Relaxed structures: Fm-3m NaBr(100) on P-3m1 La2O2S(0001)

5 cells of NaBr(100) on 6 of La2O2S(0001), with [011] along [11-20]; the film is strained by +0.9% and −2.9% in the plane and +0.6% along its normal. The learned potential PET-MAD placed the film on the substrate, for up to three pairs of terminations. DFT then relaxed up to 6 Å on each side of the interface, with the rest of the substrate held and the rest of the film rigid, and the same atoms of each slab alone.

The interface (35 Br, 36 La, 35 Na, 36 O and 18 S atoms), relaxed in r2SCAN+rVV10:
160
Lattice="4.0424 0 0 0 21.005 0 0 0 53.76" pbc="T T F"
O 4.037 2.33 7.133
O 2.016 5.831 7.133
O 4.037 9.332 7.133
O 2.016 12.833 7.133
O 4.037 16.334 7.133
O 2.016 19.834 7.133
La 2.015 1.164 7.701
La 4.036 4.665 7.701
La 2.015 8.166 7.701
La 4.036 11.666 7.701
La 2.015 15.167 7.701
La 4.036 18.668 7.701
S 4.037 0 9.669
S 2.016 3.501 9.669
S 4.037 7.002 9.669
S 2.016 10.503 9.669
S 4.037 14.004 9.669
S 2.016 17.505 9.669
La 4.035 2.331 11.626
La 2.014 5.832 11.626
La 4.035 9.332 11.626
La 2.014 12.833 11.626
La 4.035 16.334 11.626
La 2.014 19.835 11.626
O 2.021 1.167 12.258
O 0 4.668 12.258
O 2.021 8.169 12.258
O 0 11.669 12.258
O 2.021 15.17 12.258
O 0 18.671 12.258
O 0 2.334 14.038
O 2.021 5.835 14.038
O 0 9.336 14.038
O 2.021 12.836 14.038
O 0 16.337 14.038
O 2.021 19.838 14.038
La 2.021 1.167 14.673
La 0 4.668 14.673
La 2.021 8.169 14.673
La 0 11.669 14.673
La 2.021 15.17 14.673
La 0 18.671 14.673
S 0 0 16.614
S 2.021 3.501 16.614
S 0 7.002 16.614
S 2.021 10.502 16.614
S 0 14.003 16.614
S 2.021 17.504 16.614
La 0 2.334 18.555
La 2.021 5.835 18.555
La 0 9.336 18.555
La 2.021 12.836 18.555
La 0 16.337 18.555
La 2.021 19.838 18.555
O 2.021 1.167 19.19
O 0 4.668 19.19
O 2.021 8.169 19.19
O 0 11.669 19.19
O 2.021 15.17 19.19
O 0 18.671 19.19
O 0 2.334 20.97
O 2.021 5.835 20.97
O 0 9.336 20.97
O 2.021 12.836 20.97
O 0 16.337 20.97
O 2.021 19.838 20.97
La 2.021 1.17 21.6
La 0 4.662 21.621
La 2.02 8.162 21.627
La 0 11.67 21.615
La 2.023 15.172 21.591
La 4.04 18.679 21.582
S 2.01 17.491 23.449
S 4.039 0.004 23.476
S 0.016 13.993 23.544
S 2.028 3.508 23.575
S 4.032 7.003 23.632
S 2.017 10.517 23.627
La 3.991 16.395 25.375
La 2.051 19.79 25.369
La 4.006 2.239 25.498
La 2.049 5.797 25.596
La 3.993 9.396 25.602
La 2.099 12.955 25.551
O 0.075 18.674 25.87
O 1.903 1.041 25.976
O 1.912 15.308 26.01
O 0.196 4.521 26.195
O 1.793 8.139 26.213
O 0.187 11.789 26.201
Na 0.868 3.932 28.685
Na 1.029 7.957 28.714
Na 0.832 11.993 28.703
Br 3.088 1.785 28.845
Br 2.899 5.937 28.837
Br 2.988 9.967 28.8
Br 3.005 14.095 28.811
Br 2.852 18.466 28.822
Na 1.07 16.21 28.877
Na 0.948 20.656 28.923
Na 2.975 1.713 31.783
Br 0.952 3.793 31.758
Na 2.961 5.872 31.794
Br 0.938 7.952 31.762
Na 2.967 10.023 31.781
Br 0.95 12.105 31.751
Na 2.964 14.184 31.773
Br 0.93 16.316 31.77
Na 2.952 18.449 31.762
Br 0.942 20.578 31.798
Br 2.963 1.646 34.733
Na 0.942 3.747 34.733
Br 2.963 5.847 34.733
Na 0.942 7.948 34.733
Br 2.963 10.048 34.733
Na 0.942 12.149 34.733
Br 2.963 14.249 34.733
Na 0.942 16.35 34.733
Br 2.963 18.45 34.733
Na 0.942 20.551 34.733
Na 2.963 1.646 37.696
Br 0.942 3.747 37.696
Na 2.963 5.847 37.696
Br 0.942 7.948 37.696
Na 2.963 10.048 37.696
Br 0.942 12.149 37.696
Na 2.963 14.249 37.696
Br 0.942 16.35 37.696
Na 2.963 18.45 37.696
Br 0.942 20.551 37.696
Br 2.963 1.646 40.658
Na 0.942 3.747 40.658
Br 2.963 5.847 40.658
Na 0.942 7.948 40.658
Br 2.963 10.048 40.658
Na 0.942 12.149 40.658
Br 2.963 14.249 40.658
Na 0.942 16.35 40.658
Br 2.963 18.45 40.658
Na 0.942 20.551 40.658
Na 2.971 1.648 43.641
Br 0.943 3.744 43.602
Na 2.971 5.849 43.641
Br 0.943 7.945 43.602
Na 2.971 10.05 43.641
Br 0.943 12.146 43.602
Na 2.971 14.251 43.641
Br 0.943 16.347 43.602
Na 2.971 18.452 43.641
Br 0.943 20.548 43.602
Na 0.945 3.744 46.511
Na 0.945 7.945 46.511
Na 0.945 12.146 46.511
Na 0.945 16.347 46.511
Na 0.945 20.548 46.511
Br 2.965 1.642 46.646
Br 2.965 5.843 46.646
Br 2.965 10.044 46.646
Br 2.965 14.245 46.646
Br 2.965 18.446 46.646

The strained slab of Fm-3m NaBr(100) alone (35 Br and 35 Na atoms), relaxed in r2SCAN+rVV10:
70
Lattice="4.0424 0 0 0 21.005 0 0 0 32" pbc="T T F"
Br 2.955 1.644 7.053
Br 2.961 5.844 7.054
Br 2.961 10.047 7.056
Br 2.957 14.247 7.055
Br 2.963 18.448 7.053
Na 0.938 3.742 7.193
Na 0.947 7.946 7.191
Na 0.934 12.148 7.192
Na 0.941 16.348 7.189
Na 0.94 20.55 7.188
Na 2.956 1.645 10.044
Na 2.956 5.846 10.05
Na 2.956 10.049 10.049
Na 2.955 14.25 10.046
Na 2.955 18.45 10.043
Br 0.935 3.744 10.09
Br 0.934 7.946 10.091
Br 0.935 12.149 10.091
Br 0.934 16.35 10.093
Br 0.934 20.549 10.091
Br 2.954 1.649 13.033
Na 0.933 3.749 13.033
Br 2.954 5.85 13.033
Na 0.933 7.95 13.033
Br 2.954 10.051 13.033
Na 0.933 12.151 13.033
Br 2.954 14.252 13.033
Na 0.933 16.352 13.033
Br 2.954 18.453 13.033
Na 0.933 20.553 13.033
Na 2.954 1.649 15.996
Br 0.933 3.749 15.996
Na 2.954 5.85 15.996
Br 0.933 7.95 15.996
Na 2.954 10.051 15.996
Br 0.933 12.151 15.996
Na 2.954 14.252 15.996
Br 0.933 16.352 15.996
Na 2.954 18.453 15.996
Br 0.933 20.553 15.996
Br 2.954 1.649 18.959
Na 0.933 3.749 18.959
Br 2.954 5.85 18.959
Na 0.933 7.95 18.959
Br 2.954 10.051 18.959
Na 0.933 12.151 18.959
Br 2.954 14.252 18.959
Na 0.933 16.352 18.959
Br 2.954 18.453 18.959
Na 0.933 20.553 18.959
Na 2.962 1.651 21.941
Br 0.934 3.747 21.902
Na 2.962 5.852 21.941
Br 0.934 7.948 21.902
Na 2.962 10.053 21.941
Br 0.934 12.149 21.902
Na 2.962 14.254 21.941
Br 0.934 16.35 21.902
Na 2.962 18.455 21.941
Br 0.934 20.551 21.902
Na 0.937 3.746 24.811
Na 0.937 7.947 24.811
Na 0.937 12.148 24.811
Na 0.937 16.349 24.811
Na 0.937 20.55 24.811
Br 2.957 1.644 24.947
Br 2.957 5.845 24.947
Br 2.957 10.046 24.947
Br 2.957 14.247 24.947
Br 2.957 18.448 24.947
